Relaxed surfaces of Nb2C (P-31m)

Miller indices refer to the conventional cell with roughly a = 5.4 Å, c = 4.9 Å. A slab's termination, or an adsorbate's site, needn't be the most stable one. Unless it was free, the lattice is the bulk crystal's, which may come from another functional.

A (30-32) slab (24 C and 48 Nb atoms), relaxed in r2SCAN:
72
Lattice="5.4312 0 0 0 17.5753 0 0 0 25.4135" pbc="T T F"
Nb 4.497 9.433 7.661
Nb 3.739 12.363 7.676
Nb 4.518 15.312 7.655
C 2.742 10.443 7.994
C 0.064 13.401 8.065
C 2.665 16.131 8.051
Nb 0.981 11.496 8.744
Nb 1.659 2.717 8.839
Nb 1.879 14.327 8.794
Nb 1.041 17.239 8.793
Nb 0.963 5.692 8.919
Nb 1.925 8.624 8.881
C 5.389 3.773 9.237
C 2.762 6.674 9.326
C 0.054 9.64 9.442
Nb 3.644 4.794 10.004
Nb 4.559 7.681 9.999
Nb 3.686 16.473 10.001
Nb 4.635 1.919 10.115
Nb 3.653 10.684 10.123
Nb 4.518 13.553 10.16
C 2.727 2.902 10.636
C 0.023 17.547 10.669
C 2.746 14.607 10.768
Nb 1.871 1.007 11.314
Nb 0.913 3.974 11.351
Nb 1.791 6.862 11.428
Nb 0.893 9.837 11.399
Nb 0.944 15.66 11.39
Nb 1.805 12.742 11.462
C 0.002 7.936 12.028
C 2.734 10.872 12.095
C 0 13.812 12.108
Nb 3.578 3.14 12.621
Nb 4.521 0.164 12.674
Nb 4.499 6.072 12.681
Nb 3.648 8.986 12.733
Nb 3.626 14.893 12.739
Nb 4.569 11.917 12.793
C 2.716 1.246 13.306
C 5.413 4.186 13.319
C 2.713 7.122 13.385
Nb 0.91 2.315 13.951
Nb 1.822 5.221 14.014
Nb 0.925 8.196 13.985
Nb 1.772 16.973 14.024
Nb 1.803 11.084 14.063
Nb 0.845 14.051 14.1
C 5.401 0.451 14.645
C 2.692 15.086 14.745
C 5.42 12.155 14.778
Nb 3.629 1.504 15.254
Nb 4.494 4.374 15.29
Nb 3.512 13.139 15.298
Nb 3.588 7.377 15.415
Nb 4.503 10.264 15.41
Nb 4.461 16.16 15.413
C 2.662 5.418 15.972
C 5.385 8.384 16.087
C 2.758 11.284 16.176
Nb 0.791 6.434 16.533
Nb 1.753 9.365 16.494
Nb 0.837 0.73 16.619
Nb 1.056 12.34 16.574
Nb 1.675 15.394 16.621
Nb 1.734 3.562 16.669
C 2.652 1.656 17.348
C 5.405 4.615 17.42
C 0.051 16.502 17.362
Nb 4.408 2.695 17.737
Nb 3.65 5.624 17.753
Nb 3.629 17.321 17.759

A (21-30) slab (36 C and 72 Nb atoms), relaxed in r2SCAN:
108
Lattice="4.9486 0 0 0 28.7393 0 0 0 25.4467" pbc="T T F"
Nb 1.344 9.815 7.616
Nb 1.293 23.773 7.633
Nb 3.77 2.082 7.889
C 2.456 25.355 7.92
C 2.557 11.315 8.096
C 4.213 0.245 8.31
Nb 1.158 6.71 8.268
Nb 3.75 15.915 8.29
Nb 1.47 20.48 8.437
C 2.514 8.345 8.452
C 2.544 22.387 8.508
Nb 1.024 3.505 8.607
Nb 3.716 26.983 8.563
Nb 3.661 12.966 8.783
Nb 0.963 17.56 8.814
Nb 1.247 0.361 9.058
C 4.857 5.255 9.052
Nb 3.752 24.096 9.135
Nb 3.802 9.911 9.16
C 4.844 19.416 9.179
Nb 1.117 14.687 9.431
C 2.463 2.141 9.553
Nb 1.207 25.914 9.646
Nb 3.632 6.934 9.694
Nb 1.223 11.686 9.826
Nb 3.769 21.196 9.834
C 2.432 16.375 9.861
Nb 3.68 3.851 10.236
C 2.459 27.658 10.182
Nb 1.245 8.628 10.373
Nb 3.632 18.125 10.389
Nb 1.226 22.82 10.352
C 2.471 13.363 10.49
Nb 3.71 0.676 10.677
C 0.006 24.567 10.916
Nb 1.204 5.56 10.955
C 0.003 10.296 11.015
Nb 3.688 15.067 11.126
Nb 1.23 19.802 11.109
Nb 1.228 2.407 11.368
Nb 3.727 26.335 11.417
C 2.456 7.21 11.537
Nb 3.751 12.009 11.633
C 2.485 21.504 11.593
Nb 1.239 16.733 11.711
C 2.427 4.133 12.022
Nb 1.24 28.011 11.964
Nb 3.732 8.864 12.137
Nb 3.718 23.223 12.127
Nb 1.242 13.65 12.29
C 2.481 18.459 12.256
C 4.92 1.022 12.516
Nb 3.712 5.809 12.629
Nb 1.228 24.998 12.675
Nb 1.237 10.614 12.818
Nb 3.721 20.164 12.771
C 0.028 15.401 12.931
Nb 3.707 2.773 13.156
C 2.468 26.703 13.191
Nb 1.216 7.558 13.31
Nb 1.23 21.939 13.319
C 2.521 12.289 13.425
Nb 3.709 17.151 13.483
Nb 3.71 28.428 13.736
Nb 1.197 4.413 13.814
C 2.492 9.213 13.91
C 2.463 23.658 13.854
Nb 1.222 18.827 14.03
Nb 3.72 14.015 14.079
Nb 1.261 1.356 14.321
Nb 3.719 25.359 14.337
C 4.945 6.127 14.432
Nb 3.745 10.862 14.492
C 4.943 20.595 14.531
Nb 1.239 15.746 14.769
C 2.478 3.059 14.957
Nb 3.703 7.794 15.074
Nb 3.723 22.342 15.095
Nb 1.317 27.036 15.058
Nb 1.268 12.572 15.211
C 2.489 17.504 15.264
C 2.516 0.048 15.586
Nb 3.726 4.736 15.62
Nb 1.179 23.966 15.612
Nb 1.317 9.489 15.753
Nb 3.742 19.247 15.801
C 2.486 14.281 15.894
Nb 3.832 1.735 16.015
Nb 1.146 6.511 16.286
Nb 1.197 21.066 16.312
C 0.105 25.745 16.267
C 0.092 11.168 16.395
Nb 3.702 16.061 16.389
Nb 3.985 27.602 16.633
Nb 1.287 3.457 16.664
Nb 3.924 12.918 16.84
Nb 1.233 18.179 16.884
C 2.404 22.775 16.939
C 2.435 8.078 16.995
Nb 3.478 24.682 17.01
C 0.736 16.178 17.137
Nb 1.199 0.507 17.157
Nb 3.79 9.713 17.179
C 2.391 5.108 17.351
C 2.492 19.807 17.527
Nb 1.178 14.341 17.558
Nb 3.604 6.607 17.831
Nb 3.655 21.389 17.814

A (10-10) slab (9 C and 18 Nb atoms), relaxed in r2SCAN with the first 9 atoms held:
27
Lattice="4.9486 0 0 0 5.4312 0 0 0 27.3229" pbc="T T F"
Nb 1.233 0.917 12.114
C 2.474 2.716 12.094
Nb 3.716 4.514 12.114
Nb 3.716 1.799 13.641
Nb 1.233 3.632 13.641
C 2.474 0 13.661
Nb 1.233 0.882 15.229
C 0 2.716 15.229
Nb 3.716 4.549 15.229
C 2.474 0 7.525
Nb 3.597 1.714 7.492
Nb 1.351 3.717 7.492
Nb 1.153 0.969 8.919
Nb 3.796 4.463 8.919
C 2.474 2.716 8.955
C 0 0 10.537
Nb 3.704 1.828 10.523
Nb 1.244 3.603 10.523
C 2.474 0 16.784
Nb 3.71 1.819 16.813
Nb 1.238 3.613 16.813
Nb 1.257 0.936 18.336
Nb 3.692 4.495 18.336
C 2.474 2.716 18.438
Nb 3.872 1.717 19.768
Nb 1.076 3.714 19.768
C 0 0 19.861

A (11-21) slab (15 C and 30 Nb atoms), relaxed in r2SCAN with the first 18 atoms held:
45
Lattice="7.3476 0 0 1.3255 7.227 0 0 0 25.6997" pbc="T T F"
Nb 3.515 0.862 10.755
Nb 1.482 3.302 10.755
Nb 6.848 5.706 10.785
C 5.681 0.652 10.961
C 1.666 5.47 10.961
Nb 0.499 0.416 11.137
Nb 5.865 2.82 11.168
Nb 3.832 5.26 11.168
C 2.007 1.673 12.151
Nb 5.497 0.525 13.135
Nb 1.508 5.312 13.135
Nb 3.515 2.929 13.166
C 5.681 2.693 13.342
C 3.674 5.102 13.342
Nb 2.532 0.043 13.548
Nb 0.499 2.483 13.548
Nb 5.839 4.866 13.518
C 7.348 6.122 14.532
C 0.023 0.019 7.744
C 3.65 1.024 8.419
Nb 1.524 1.27 8.392
C 1.666 3.405 8.419
Nb 6.885 3.539 8.623
Nb 4.723 6.134 8.623
Nb 5.784 0.801 8.783
Nb 1.831 5.545 8.783
Nb 3.749 3.124 8.948
C 5.327 4.439 9.757
Nb 5.514 2.516 15.51
Nb 3.47 4.97 15.51
Nb 0.162 0.135 15.553
C 7.67 2.314 15.74
C 3.659 7.127 15.74
Nb 2.484 2.07 15.916
Nb 7.854 4.502 15.914
Nb 5.845 6.913 15.914
C 4.012 3.343 16.916
Nb 5.569 4.64 17.751
Nb 7.467 2.253 17.869
Nb 3.563 6.938 17.869
Nb 4.6 1.684 18.128
Nb 2.487 4.221 18.128
C 7.678 4.382 18.209
Nb 7.82 6.516 18.184
C 5.695 6.761 18.209

A (30-31) slab (21 C and 42 Nb atoms), relaxed in r2SCAN with the first 24 atoms held:
63
Lattice="5.4312 0 0 2.7156 15.573 0 0 0 25.2617" pbc="T T F"
C 2.716 7.55 10.773
C 5.431 12.741 10.773
Nb 3.598 3.542 11.148
Nb 6.348 8.739 11.129
Nb 3.632 13.918 11.168
C 5.431 4.717 11.521
Nb 4.514 0.696 11.912
Nb 1.834 5.893 11.893
Nb 4.514 11.09 11.874
C 2.716 1.885 12.268
C 2.716 12.267 12.268
Nb 3.598 8.26 12.643
Nb 6.348 13.457 12.624
Nb 0.917 3.063 12.662
C 5.431 9.435 13.015
Nb 1.799 0.234 13.369
Nb 4.514 5.413 13.407
Nb 7.265 10.61 13.388
C 5.431 1.412 13.763
C 2.716 6.603 13.763
Nb 3.632 2.601 14.118
Nb 3.598 12.977 14.138
Nb 6.348 7.78 14.157
C 5.431 14.152 14.51
Nb 1.599 2.191 7.565
Nb 7.207 12.645 7.607
C 5.424 3.31 7.798
C 5.353 13.541 7.796
Nb 3.756 4.423 8.3
Nb 3.748 14.808 8.259
Nb 6.396 9.773 8.371
C 2.744 10.881 8.46
Nb 4.564 11.953 8.93
Nb 4.612 1.693 9.009
Nb 1.7 6.85 9.035
C 2.731 2.847 9.246
C 5.397 8.035 9.182
Nb 0.95 4.095 9.644
Nb 3.631 9.2 9.646
Nb 6.381 14.338 9.602
C 2.73 15.555 10.02
Nb 4.52 6.37 10.338
Nb 1.867 1.191 10.369
Nb 7.209 11.555 10.447
Nb 1.805 4.936 14.908
Nb 4.501 10.13 14.853
Nb 7.211 15.357 14.932
C 5.439 6.093 15.317
C 2.692 11.353 15.27
Nb 6.23 12.429 15.538
Nb 0.867 2.168 15.613
Nb 3.653 7.302 15.608
C 2.676 3.24 16.1
Nb 4.469 4.333 16.163
Nb 4.425 14.925 16.264
Nb 1.742 9.726 16.352
C 5.506 0.579 16.745
C 5.429 10.889 16.848
Nb 3.654 1.49 16.946
Nb 6.408 7.073 17.001
Nb 3.744 12.027 16.973
C 2.695 8.086 17.408
Nb 4.408 9.162 17.653

A (2-1-11) slab (15 C and 30 Nb atoms), relaxed in r2SCAN:
45
Lattice="7.3476 0 0 1.3255 7.227 0 0 0 26.6835" pbc="T T F"
C 5.696 0.586 7.675
C 5.307 4.484 8.407
Nb 5.467 6.698 8.361
Nb 2.203 1.789 8.52
Nb 7.431 4.42 8.627
Nb 5.205 2.278 8.783
Nb 8.591 7.11 8.762
Nb 3.24 4.679 8.911
C 1.668 3.416 9.735
C 3.695 1.038 9.771
Nb 7.481 2.182 10.723
Nb 5.479 4.569 10.78
Nb 3.504 6.975 10.765
C 8.67 7.221 10.949
Nb 5.156 0.236 11.158
Nb 3.166 2.636 11.159
Nb 1.193 5.021 11.159
C 5.005 6.201 12.149
C 7.003 3.8 12.16
Nb 5.518 2.523 13.129
Nb 3.49 4.967 13.134
Nb 0.144 0.122 13.157
C 3.333 2.777 13.342
Nb 3.175 0.588 13.55
Nb 6.521 5.433 13.527
Nb 1.147 3.031 13.555
C 7.011 1.754 14.523
C 2.986 6.58 14.534
Nb 5.473 0.533 15.525
Nb 3.5 2.918 15.525
Nb 1.509 5.318 15.525
C 6.669 5.561 15.734
Nb 1.187 0.986 15.903
Nb 4.487 5.806 15.919
Nb 6.532 3.372 15.961
C 4.997 2.138 16.949
C 2.971 4.516 16.912
Nb 3.425 0.875 17.773
Nb 1.461 3.277 17.901
Nb 6.748 5.672 17.921
Nb 6.582 1.134 18.057
Nb 4.462 3.765 18.163
C 1.358 1.071 18.276
Nb 2.525 6.083 18.323
C 0.97 4.968 19.008

A (0001) slab (9 C and 18 Nb atoms), relaxed in r2SCAN with the first 9 atoms held:
27
Lattice="5.4312 0 0 -2.7156 4.7036 0 0 0 28.3928" pbc="T T F"
C 0 0 12.339
Nb 1.834 0 13.571
Nb -0.917 1.588 13.571
Nb 1.799 3.116 13.571
C 2.716 1.568 14.813
C 0 3.136 14.813
Nb 3.598 0 16.054
Nb 0.917 1.588 16.054
Nb -1.799 3.116 16.054
C 0 0 7.756
Nb 1.823 0 8.647
Nb -0.911 1.578 8.647
Nb 1.804 3.125 8.647
C 2.716 1.568 9.906
C 0 3.136 9.906
Nb 3.602 0 11.082
Nb 0.915 1.585 11.082
Nb -1.801 3.119 11.082
C 0 0 17.299
Nb 1.836 0 18.53
Nb -0.918 1.59 18.53
Nb 1.798 3.114 18.53
C 2.716 1.568 19.772
C 0 3.136 19.772
Nb 3.607 0 20.957
Nb 0.912 1.58 20.957
Nb -1.803 3.124 20.957
